Relaxed structures from a DFT study of these cases:
- Al on In's site with added H near the interface of amorphous HfO2 on amorphous In3GaZn2O8
- Al on In's site near the interface of amorphous HfO2 on amorphous In3GaZn2O8

They can include metastable forms and reference structures, such as a clean host or a free molecule. Learned potentials proposed many of the starting structures, and made any amorphous part.

A periodic cell (AlGa10HHf40In29O160Zn20, charge +1), relaxed in r2SCAN:
261
Lattice="11 0 0 0 11 0 0 0 26.6804" pbc="T T T"
O 4.345 5.744 0.339
In 1.71 9.244 0.268
O 5.059 0.033 0.53
Ga 0.836 4.086 0.73
O 3.47 8.272 0.722
In 9.651 1.801 0.937
O 10.493 5.38 0.949
Zn 5.052 1.893 1.099
O 0.4 7.768 1.14
O 7.029 5.313 1.444
Zn 6.909 7.404 1.444
O 7.405 9.658 1.486
O 8.854 7.338 1.662
In 9.596 9.394 1.807
O 0.564 2.594 1.877
O 0.684 10.211 1.907
In 1.884 0.947 1.981
O 1.921 5.018 2.025
In 4.86 9.523 1.957
In 3.63 6.52 2.095
Zn 7.205 0.452 2.223
O 3.564 2.166 2.431
Zn 5.908 4.142 2.421
In 8.879 5.247 2.398
Ga 0.714 6.44 2.426
O 9.21 0.422 2.492
O 6.441 2.312 2.529
O 5.357 7.626 2.763
O 9.167 3.212 2.941
O 3.123 10.408 2.941
Zn 3.075 3.811 3.326
O 2.101 7.34 3.291
O 4.613 5.048 3.467
O 5.787 10.753 3.542
O 10.524 5.869 3.722
In 1.521 9.253 3.707
Zn 4.214 0.856 3.848
In 0.078 3.409 3.913
O 10.236 9.106 3.904
Zn 7.681 2.429 4.04
O 0.697 1.29 4.229
O 7.908 5.626 4.327
In 9.944 0.152 4.513
In 5.674 6.637 4.668
In 9.21 7.4 4.671
O 1.906 3.881 4.836
O 7.232 8.11 4.88
O 8.022 0.737 5.046
In 6.607 9.978 5.322
O 3.458 1.387 5.485
O 3.749 6.858 5.713
O 7.151 3.139 5.809
O 1.79 9.23 5.752
O 10.305 3.454 5.913
Ga 7.876 4.812 6.001
H 9.73 2.708 6.131
In 1.491 1.455 6.224
In 2.504 5.223 6.319
O 4.671 9.705 6.311
O 6.227 5.612 6.416
O 10.69 0.152 6.519
Ga 3.291 8.444 6.523
O 9.886 7.935 6.556
Ga 4.158 0.401 6.889
Zn 5.45 3.537 6.952
Zn 0.275 9.241 6.963
In 7.593 1.384 7.133
O 7.416 10.307 7.218
O 5.506 1.548 7.378
O 9.025 5.201 7.379
O 3.803 4.258 7.563
O 0.874 5.316 7.581
Al 10.608 3.978 7.826
O 2.633 0.382 7.894
Ga 9.188 6.974 7.92
O 9.163 2.437 7.997
O 0.801 2.467 7.988
Zn 6.209 6.138 8.225
O 2.777 8.075 8.264
In 10.366 0.648 8.558
O 7.57 7.466 8.73
O 6.327 4.132 8.781
O 0.456 9.786 8.854
Zn 1.434 6.673 8.973
In 7.019 9.559 9.078
O 10.431 7.045 9.277
Zn 5.408 1.274 9.415
Zn 2.124 1.983 9.353
In 2.587 9.8 9.512
O 7.315 1.312 9.556
In 4.303 4.458 9.631
O 4.989 10.357 9.563
In 8.052 3.435 9.688
O 10.114 4.263 9.66
O 9.011 10.053 9.717
O 4 2.429 9.883
O 5.248 6.45 9.882
O 2.626 5.659 10.243
Ga 10.486 8.828 10.252
O 10.419 1.211 10.513
O 2.291 0.466 10.721
Ga 9.832 5.923 10.747
O 1.324 8.051 10.714
O 8.051 5.249 11.116
In 7.013 7.035 11.061
In 3.713 7.214 11.143
In 8.478 0.597 11.186
O 1.664 2.968 11.192
O 6.639 9.065 11.155
O 9.164 7.667 11.319
In 10.613 3.04 11.565
O 3.536 9.186 11.585
Ga 5.153 10.119 11.551
O 8.499 2.716 11.696
Zn 0.757 0.397 11.855
In 3.564 1.906 11.922
O 4.07 4.089 12.057
In 2.03 4.791 12.123
O 10.858 5.218 12.142
O 10.784 9.714 12.072
O 5.457 0.891 12.172
O 5.387 6.775 12.554
In 1.319 8.367 12.794
Zn 8.064 4.195 12.883
O 8.044 10.732 12.99
O 10.816 1.534 13.146
In 9.111 8.827 13.084
O 2.584 6.608 13.171
Ga 4.984 5.108 13.258
O 2.609 0.999 13.559
O 5.209 9.87 13.663
O 6.405 4.101 13.771
O 10.689 7.505 13.854
O 1.225 3.944 13.957
O 7.717 7.695 14.035
Zn 5.864 8.062 13.997
Hf 6.369 0.432 14.208
Zn 3.381 10.373 14.336
O 9.199 4.587 14.395
Hf 10.963 5.599 14.378
Zn 9.785 0.736 14.673
Hf 1.186 2.041 14.69
O 2.237 8.775 14.672
O 4.311 5.299 14.99
O 5.195 1.935 15.066
O 8.089 0.413 15.379
Hf 3.136 6.999 15.35
O 0.491 10.955 15.369
Zn 8.281 6.727 15.554
O 10.435 2.433 15.665
O 4.893 7.99 15.674
Hf 5.824 3.898 15.754
O 1.478 5.929 15.825
O 2.466 2.396 16.223
O 9.991 5.959 16.247
O 5.865 10.778 16.175
O 7.486 2.794 16.349
O 3.118 10.73 16.286
Hf 9.248 3.869 16.427
O 6.956 5.451 16.368
Hf 1.363 9.748 16.667
Hf 4.346 1.219 16.841
O 7.642 7.953 17.034
Hf 5.814 8.949 17.205
Hf 7.791 0.914 17.309
O 4.683 3.406 17.334
O 2.508 7.835 17.283
O 10.805 8.296 17.367
O 0.132 4.122 17.59
Hf 0.648 6.427 17.659
O 9.486 10.688 17.653
Hf 2.01 3.323 17.913
O 9.234 2.083 18.244
O 8.618 4.65 18.215
O 5.949 1.28 18.313
Hf 7.071 6.027 18.341
Hf 9.045 8.812 18.329
O 5.308 7.395 18.423
O 4.493 9.912 18.527
O 7.23 10.033 18.522
O 1.292 10.678 18.469
O 3.363 1.893 18.671
O 2.186 5.189 18.715
O 0.889 2.14 19.121
Hf 10.482 0.568 19.229
Hf 5.241 3.004 19.436
Hf 10.043 3.683 19.431
O 5.98 4.824 19.35
Hf 3.601 8.154 19.363
O 10.676 5.88 19.503
O 8.34 7.194 19.484
O 1.484 7.723 19.736
O 10.014 9.486 19.994
Hf 5.91 10.712 20.04
Hf 2.504 0.673 20.082
O 6.826 2.434 20.505
Hf 1.525 5.784 20.641
O 4.518 1.042 20.726
O 9.822 1.946 20.705
O 8.719 4.507 20.743
O 3.622 6.588 20.656
O 2.72 9.707 20.734
O 5.092 9.049 20.915
O 0.638 0.187 21.003
O 0.49 3.994 21.034
O 4.286 3.692 21.136
Hf 9.292 6.357 21.137
Hf 0.705 9.076 21.191
O 7.339 10.672 21.396
O 2.3 1.925 21.713
O 0.1 6.983 21.886
Hf 7.487 3.477 21.991
Hf 0.318 2.146 22.074
O 8.024 7.62 22.094
Hf 4.399 5.493 22.207
O 6.414 5.199 22.389
O 2.26 5.637 22.539
Hf 4.149 2.15 22.646
Hf 3.91 9.135 22.588
Hf 8.204 9.53 22.671
O 1.964 8.561 22.827
O 10.22 9.406 22.798
O 4.196 0.035 23.119
O 8.864 5.383 23.097
O 6.19 2.355 23.261
O 8.897 2.608 23.278
O 4.808 7.366 23.278
O 4.04 4.055 23.623
O 0.608 0.668 23.729
O 0.44 3.248 23.812
Hf 7.258 6.587 23.802
Hf 1.35 6.863 23.828
O 7.272 8.647 24.276
O 8.614 10.914 24.276
Hf 9.729 4.199 24.535
O 3.218 1.84 24.565
Hf 7.524 1.708 24.683
Hf 10.513 10.244 24.689
O 6.135 0.188 24.939
O 10.934 5.903 24.93
O 3.752 9.201 24.858
O 5.757 5.79 25.008
O 2.807 6.306 25.058
O 0.578 8.496 25.249
Hf 4.127 0.121 25.264
Hf 1.181 1.896 25.264
O 8.052 3.508 25.496
O 8.392 6.273 25.519
Hf 3.877 4.317 25.593
Hf 4.488 7.385 25.588
Hf 7.285 9.881 26.077
O 10.847 0.564 26.202
O 10.6 3.126 26.196
O 9.289 9.139 26.243
O 2.176 3.521 26.279
Zn 6.792 4.711 26.308
O 5.309 3.164 26.378
Hf 10.027 7.1 26.371
O 2.383 0.307 26.516
O 6.041 8.29 26.574
O 7.924 0.966 26.667

A periodic cell (AlGa10HHf40In29O160Zn20, charge +1), relaxed in r2SCAN:
261
Lattice="11 0 0 0 11 0 0 0 26.6804" pbc="T T T"
O 7.924 0.96 0.024
In 1.734 9.241 0.278
O 4.363 5.727 0.356
O 5.064 0.013 0.539
Ga 0.858 4.07 0.755
O 3.482 8.255 0.765
O 10.533 5.391 0.949
In 9.658 1.823 0.972
Zn 5.065 1.886 1.063
O 0.417 7.783 1.164
Zn 6.932 7.411 1.443
O 7.005 5.311 1.465
O 7.438 9.631 1.491
O 8.878 7.338 1.675
In 9.63 9.395 1.824
O 0.582 2.611 1.935
O 0.716 10.207 1.945
In 1.892 0.951 1.976
O 1.962 5.03 2.012
In 4.874 9.506 1.973
In 3.677 6.504 2.131
Zn 7.227 0.444 2.178
O 3.568 2.17 2.388
In 8.888 5.254 2.353
Ga 0.749 6.435 2.419
O 9.238 0.409 2.513
O 6.405 2.289 2.523
Zn 5.902 4.128 2.462
O 9.136 3.205 2.837
O 5.408 7.611 2.802
O 3.144 10.419 2.974
Zn 3.025 3.78 3.297
O 2.129 7.307 3.342
O 4.597 5.022 3.525
O 5.826 10.735 3.519
O 10.555 5.856 3.706
In 1.568 9.235 3.734
Zn 4.289 0.89 3.794
Zn 7.709 2.397 3.981
In 10.963 3.462 4.009
O 10.286 9.104 3.953
O 0.655 1.359 4.286
O 7.953 5.63 4.294
In 9.971 0.155 4.553
In 5.829 6.583 4.671
In 9.266 7.381 4.667
O 1.879 3.893 4.845
O 8.036 0.71 5.006
O 7.321 8.112 4.968
In 6.661 9.989 5.309
O 3.512 1.515 5.397
O 7.087 3.103 5.71
O 9.894 3.649 5.796
O 3.911 6.93 5.76
O 1.848 9.157 5.796
Ga 8.13 4.632 5.895
In 1.525 1.553 6.19
In 2.688 5.263 6.163
O 4.722 9.854 6.261
O 6.367 5.519 6.383
Ga 3.433 8.529 6.527
O 10.731 0.087 6.572
O 10.066 7.693 6.592
Ga 4.222 0.566 6.803
Zn 5.504 3.629 6.902
H 0.256 6.165 6.867
In 7.629 1.448 7.026
Zn 0.333 9.179 7.002
O 0.782 5.423 7.239
O 7.484 10.366 7.22
O 5.561 1.634 7.413
O 3.815 4.307 7.544
O 8.923 5.172 7.518
Al 10.329 3.788 7.625
O 2.665 0.586 7.784
O 0.79 2.643 7.843
Ga 9.055 6.975 7.957
O 9.13 2.422 8.078
Zn 6.208 6.123 8.155
O 3.08 8.327 8.328
In 10.3 0.516 8.58
O 7.47 7.548 8.7
O 6.332 4.122 8.815
O 0.575 9.732 8.899
In 7.028 9.693 9.097
Zn 0.835 5.706 9.23
O 10.315 7.007 9.305
Zn 5.445 1.355 9.443
Zn 2.014 2.188 9.351
In 2.72 10.147 9.353
O 7.337 1.247 9.618
O 10.303 4.321 9.599
O 4.941 10.455 9.555
In 8.063 3.452 9.711
In 4.358 4.434 9.66
O 9.09 10.027 9.713
O 5.148 6.457 9.782
O 3.963 2.439 9.86
O 2.517 5.478 10.079
In 3.31 7.418 10.233
Ga 10.579 8.764 10.274
O 10.453 1.255 10.473
O 2.242 0.602 10.689
O 1.196 7.71 10.83
Ga 9.726 6.012 10.895
In 6.877 7.077 11.03
O 7.995 5.275 11.076
O 6.588 9.123 11.1
In 8.544 0.616 11.222
O 1.675 3.051 11.193
O 9.07 7.718 11.362
O 3.429 9.116 11.441
In 10.649 3.071 11.611
Ga 5.055 10.076 11.561
O 8.542 2.768 11.681
Zn 0.76 0.388 11.866
In 3.548 1.935 11.921
O 4.092 4.134 12.019
O 10.859 9.677 12.039
In 2.078 4.861 12.147
O 5.394 0.87 12.174
O 10.836 5.226 12.154
O 5.455 6.787 12.578
In 1.407 8.333 12.809
Zn 8.099 4.22 12.915
O 8.059 10.746 12.993
O 10.776 1.509 13.135
In 9.157 8.851 13.129
Ga 5.04 5.143 13.222
O 2.566 0.978 13.53
O 2.271 6.468 13.468
O 5.143 9.841 13.618
O 6.418 4.061 13.739
O 1.199 3.892 13.926
O 10.695 7.546 13.895
Zn 5.849 8.041 14.009
Hf 6.335 0.396 14.201
O 7.731 7.866 14.175
O 9.251 4.652 14.393
Hf 0.072 5.649 14.409
Zn 3.359 10.381 14.371
Zn 9.75 0.729 14.694
Hf 1.161 2.023 14.697
O 2.26 8.763 14.713
O 4.349 5.293 14.963
O 5.204 1.923 15.052
O 8.049 0.399 15.392
Hf 3.126 6.948 15.399
O 0.459 10.936 15.365
Zn 8.333 6.754 15.561
O 10.406 2.425 15.666
Hf 5.845 3.896 15.731
O 4.88 7.967 15.691
O 1.526 5.822 15.965
O 5.803 10.74 16.144
O 2.45 2.407 16.214
O 7.507 2.798 16.347
O 7.003 5.436 16.348
O 10.035 5.982 16.266
O 3.077 10.759 16.305
Hf 9.254 3.905 16.415
Hf 1.342 9.741 16.674
Hf 4.341 1.229 16.832
O 7.63 7.922 17.084
Hf 5.806 8.931 17.207
Hf 7.796 0.926 17.32
O 4.705 3.394 17.31
O 2.491 7.836 17.322
O 10.793 8.3 17.395
O 0.102 4.097 17.618
Hf 0.642 6.438 17.718
O 9.485 10.682 17.663
Hf 1.982 3.323 17.912
O 8.618 4.644 18.223
O 5.944 1.274 18.3
O 9.217 2.062 18.289
Hf 7.081 6.022 18.334
Hf 9.029 8.812 18.35
O 5.289 7.378 18.426
O 4.489 9.896 18.535
O 7.223 10.037 18.518
O 1.281 10.669 18.481
O 3.356 1.904 18.668
O 2.18 5.159 18.765
O 0.881 2.128 19.137
Hf 10.472 0.555 19.25
O 5.973 4.819 19.337
Hf 5.237 3.003 19.427
Hf 3.589 8.14 19.36
Hf 10.03 3.666 19.451
O 10.669 5.858 19.535
O 8.338 7.179 19.506
O 1.464 7.7 19.749
O 10.002 9.481 20.018
Hf 5.906 10.701 20.042
Hf 2.501 0.665 20.076
O 6.814 2.424 20.508
O 4.511 1.03 20.723
O 9.817 1.931 20.737
Hf 1.52 5.763 20.672
O 3.614 6.59 20.681
O 2.715 9.693 20.735
O 8.708 4.497 20.762
O 5.096 9.042 20.924
O 0.642 0.175 21.017
O 4.296 3.684 21.144
O 0.48 3.979 21.061
Hf 9.288 6.346 21.157
Hf 0.703 9.066 21.204
O 7.339 10.66 21.398
O 2.304 1.914 21.716
O 0.098 6.973 21.912
Hf 7.478 3.459 22.001
Hf 0.324 2.132 22.087
O 8.027 7.618 22.114
Hf 4.405 5.483 22.214
O 6.419 5.192 22.402
Hf 4.15 2.136 22.648
O 2.265 5.623 22.564
Hf 3.913 9.121 22.586
Hf 8.206 9.532 22.685
O 1.964 8.554 22.837
O 10.22 9.404 22.82
O 4.208 0.016 23.126
O 8.867 5.38 23.122
O 6.188 2.344 23.277
O 8.881 2.608 23.308
O 4.807 7.359 23.296
O 4.042 4.044 23.631
O 0.612 0.659 23.745
O 0.438 3.235 23.829
Hf 7.268 6.582 23.819
Hf 1.359 6.859 23.841
O 7.278 8.644 24.292
O 8.613 10.917 24.301
O 3.216 1.821 24.565
Hf 9.735 4.191 24.552
Hf 7.515 1.715 24.714
Hf 10.514 10.242 24.709
O 10.938 5.901 24.933
O 3.74 9.187 24.885
O 6.14 0.181 24.955
O 5.765 5.785 25.019
O 2.811 6.294 25.083
Hf 4.133 0.107 25.267
Hf 1.186 1.888 25.277
O 0.589 8.491 25.268
O 8.07 3.506 25.539
O 8.402 6.285 25.545
Hf 3.882 4.309 25.599
Hf 4.494 7.373 25.602
Hf 7.297 9.872 26.085
O 10.854 0.562 26.227
O 10.62 3.125 26.22
O 5.331 3.139 26.335
O 2.195 3.496 26.299
Zn 6.786 4.705 26.327
O 9.305 9.136 26.255
Hf 10.05 7.105 26.374
O 2.392 0.297 26.529
O 6.041 8.288 26.587

A periodic cell (AlGa10HHf40In29O160Zn20, charge +1), relaxed in r2SCAN:
261
Lattice="11 0 0 0 11 0 0 0 26.6804" pbc="T T T"
O 7.943 0.963 0.01
O 4.365 5.74 0.337
In 1.728 9.256 0.28
O 5.053 0.035 0.547
O 3.481 8.27 0.744
Ga 0.858 4.066 0.769
O 10.532 5.393 0.936
In 9.682 1.81 0.967
Zn 5.031 1.905 1.073
O 0.412 7.792 1.159
O 7.02 5.32 1.439
Zn 6.928 7.419 1.442
O 7.435 9.635 1.476
O 8.876 7.346 1.683
In 9.633 9.402 1.808
O 0.57 2.601 1.925
O 0.718 10.226 1.944
In 1.9 0.971 1.971
O 1.953 5.034 2.026
In 4.862 9.519 1.972
Zn 7.212 0.45 2.143
In 3.661 6.509 2.102
In 8.895 5.248 2.339
O 3.563 2.199 2.426
Zn 5.899 4.14 2.417
Ga 0.749 6.449 2.424
O 9.225 0.415 2.499
O 6.423 2.304 2.483
O 5.383 7.62 2.783
O 9.162 3.224 2.913
O 3.136 10.434 2.977
O 2.135 7.334 3.319
Zn 3.024 3.813 3.368
O 4.607 5.034 3.482
O 5.821 10.749 3.52
O 10.545 5.875 3.699
In 1.567 9.244 3.744
Zn 4.28 0.894 3.807
O 10.287 9.117 3.925
Zn 7.688 2.379 3.957
In 10.958 3.518 4.103
O 0.623 1.414 4.32
O 7.942 5.645 4.266
In 9.964 0.164 4.529
In 9.224 7.41 4.615
In 5.746 6.581 4.655
O 1.873 3.921 4.897
O 7.259 8.104 4.928
O 8.029 0.713 4.994
In 6.648 9.985 5.315
O 3.504 1.466 5.428
O 7.105 3.121 5.691
Ga 8.163 4.634 5.818
O 1.849 9.177 5.816
O 9.921 3.829 5.924
O 3.844 6.86 5.851
In 1.525 1.434 6.218
O 4.72 9.797 6.299
In 2.51 5.231 6.384
O 6.348 5.543 6.354
O 10.712 0.08 6.549
O 9.902 7.874 6.534
Ga 3.401 8.488 6.577
Ga 4.25 0.526 6.826
Zn 5.541 3.645 6.895
In 7.658 1.46 7.005
Zn 0.291 9.187 6.974
O 7.457 10.388 7.221
O 5.582 1.628 7.415
O 3.885 4.31 7.579
O 0.784 5.225 7.559
O 8.698 5.303 7.579
O 2.702 0.516 7.812
Al 10.515 3.838 7.772
O 0.763 2.45 7.929
Ga 9.018 7.168 7.926
Zn 6.02 6.36 7.999
O 9.138 2.419 8.074
H 7.895 5.011 8.094
O 3.067 8.22 8.398
In 10.339 0.577 8.577
O 7.406 7.629 8.658
O 6.492 4.146 8.76
O 0.554 9.737 8.877
Zn 1.102 6.262 9.143
In 7.019 9.738 9.119
O 10.269 7.047 9.255
Zn 5.439 1.315 9.434
Zn 2.069 2.154 9.38
In 2.678 10.071 9.377
In 4.449 4.432 9.645
O 4.919 10.423 9.588
O 7.328 1.176 9.692
O 10.085 4.26 9.655
O 5.249 6.446 9.748
O 9.089 10.022 9.713
In 8.064 3.298 9.821
O 4.009 2.447 9.881
O 2.649 5.538 10.131
Ga 10.536 8.767 10.256
In 3.517 7.415 10.403
O 10.446 1.238 10.511
O 2.276 0.57 10.701
O 1.229 7.711 10.724
Ga 9.73 5.899 10.785
O 7.967 5.236 11.139
In 6.928 7.059 11.056
O 6.574 9.1 11.117
O 1.665 3.025 11.181
In 8.585 0.543 11.279
O 9.092 7.652 11.328
O 3.414 9.136 11.517
Ga 5.066 10.088 11.592
In 10.642 3.046 11.669
O 8.529 2.685 11.801
Zn 0.783 0.363 11.866
In 3.565 1.937 11.941
O 4.093 4.097 12.039
O 10.864 9.641 12.014
In 2.071 4.846 12.093
O 10.844 5.216 12.125
O 5.413 0.872 12.203
O 5.316 6.803 12.487
In 1.398 8.3 12.768
Zn 8.091 4.236 12.932
O 8.071 10.651 13.03
In 9.145 8.766 13.11
O 10.792 1.454 13.153
Ga 5.008 5.153 13.219
O 2.253 6.449 13.439
O 2.582 0.967 13.536
O 5.158 9.831 13.628
O 6.408 4.117 13.756
O 1.192 3.863 13.9
O 10.698 7.532 13.886
O 7.689 7.685 14.047
Zn 5.821 8.011 13.97
Hf 6.343 0.394 14.211
O 9.274 4.614 14.395
Hf 0.08 5.626 14.385
Zn 3.359 10.358 14.362
Zn 9.769 0.691 14.716
Hf 1.171 2.005 14.699
O 2.257 8.749 14.683
O 4.332 5.3 14.963
O 5.214 1.927 15.057
O 8.053 0.421 15.393
Hf 3.116 6.952 15.387
O 0.474 10.919 15.375
Zn 8.316 6.725 15.544
O 10.423 2.404 15.677
Hf 5.837 3.904 15.735
O 4.883 7.963 15.673
O 1.525 5.809 15.944
O 5.807 10.739 16.139
O 2.463 2.397 16.21
O 10.036 5.975 16.248
O 3.089 10.745 16.297
O 7.507 2.811 16.351
Hf 9.273 3.889 16.411
O 6.978 5.448 16.357
Hf 1.357 9.728 16.68
Hf 4.34 1.226 16.827
O 7.645 7.941 17.041
Hf 5.809 8.926 17.19
Hf 7.798 0.937 17.322
O 4.69 3.404 17.315
O 2.491 7.828 17.303
O 10.798 8.296 17.387
O 0.116 4.1 17.611
Hf 0.638 6.426 17.696
O 9.488 10.69 17.657
Hf 2 3.324 17.905
O 8.629 4.651 18.211
O 5.945 1.277 18.294
O 9.225 2.072 18.28
Hf 7.084 6.02 18.332
Hf 9.034 8.816 18.334
O 5.303 7.381 18.419
O 4.494 9.894 18.524
O 7.224 10.036 18.507
O 1.288 10.666 18.48
O 3.361 1.898 18.664
O 2.185 5.163 18.752
O 0.891 2.131 19.128
Hf 10.48 0.56 19.241
O 5.984 4.817 19.336
Hf 5.241 3.003 19.425
Hf 10.039 3.673 19.443
Hf 3.604 8.143 19.364
O 10.677 5.865 19.524
O 8.345 7.189 19.489
O 1.482 7.708 19.747
O 10.009 9.485 20.005
Hf 5.907 10.699 20.029
Hf 2.505 0.671 20.075
O 6.822 2.428 20.501
O 4.518 1.032 20.717
O 9.823 1.938 20.727
O 8.712 4.505 20.75
Hf 1.529 5.769 20.659
O 3.627 6.583 20.667
O 2.723 9.701 20.733
O 5.095 9.039 20.914
O 0.644 0.181 21.011
O 4.301 3.687 21.139
O 0.486 3.985 21.053
Hf 9.296 6.352 21.144
Hf 0.709 9.071 21.193
O 7.339 10.659 21.386
O 2.309 1.919 21.714
O 0.104 6.978 21.9
Hf 7.488 3.462 21.993
Hf 0.327 2.138 22.081
O 8.032 7.62 22.1
Hf 4.412 5.488 22.21
O 6.426 5.195 22.394
Hf 4.157 2.142 22.643
O 2.272 5.63 22.552
Hf 3.914 9.133 22.584
Hf 8.213 9.533 22.67
O 1.967 8.563 22.831
O 10.227 9.405 22.807
O 4.217 0.028 23.122
O 8.877 5.382 23.11
O 6.198 2.346 23.271
O 8.897 2.608 23.295
O 4.803 7.368 23.284
O 4.047 4.048 23.624
O 0.617 0.664 23.738
O 0.448 3.241 23.823
Hf 7.278 6.584 23.809
Hf 1.362 6.865 23.83
O 7.283 8.646 24.277
O 8.62 10.915 24.287
Hf 9.743 4.195 24.544
O 3.221 1.831 24.563
Hf 7.529 1.714 24.703
Hf 10.523 10.242 24.694
O 10.943 5.907 24.923
O 3.748 9.2 24.871
O 6.147 0.187 24.959
O 5.77 5.795 25.002
O 2.814 6.3 25.07
Hf 4.139 0.118 25.267
Hf 1.189 1.893 25.272
O 0.596 8.495 25.261
O 8.066 3.514 25.515
O 8.409 6.292 25.533
Hf 3.873 4.318 25.591
Hf 4.498 7.384 25.586
Hf 7.307 9.868 26.07
O 10.863 0.556 26.215
O 10.617 3.125 26.211
O 9.311 9.137 26.243
O 5.318 3.158 26.347
O 2.191 3.505 26.3
Zn 6.784 4.709 26.307
Hf 10.057 7.105 26.366
O 2.397 0.311 26.526
O 6.046 8.292 26.572
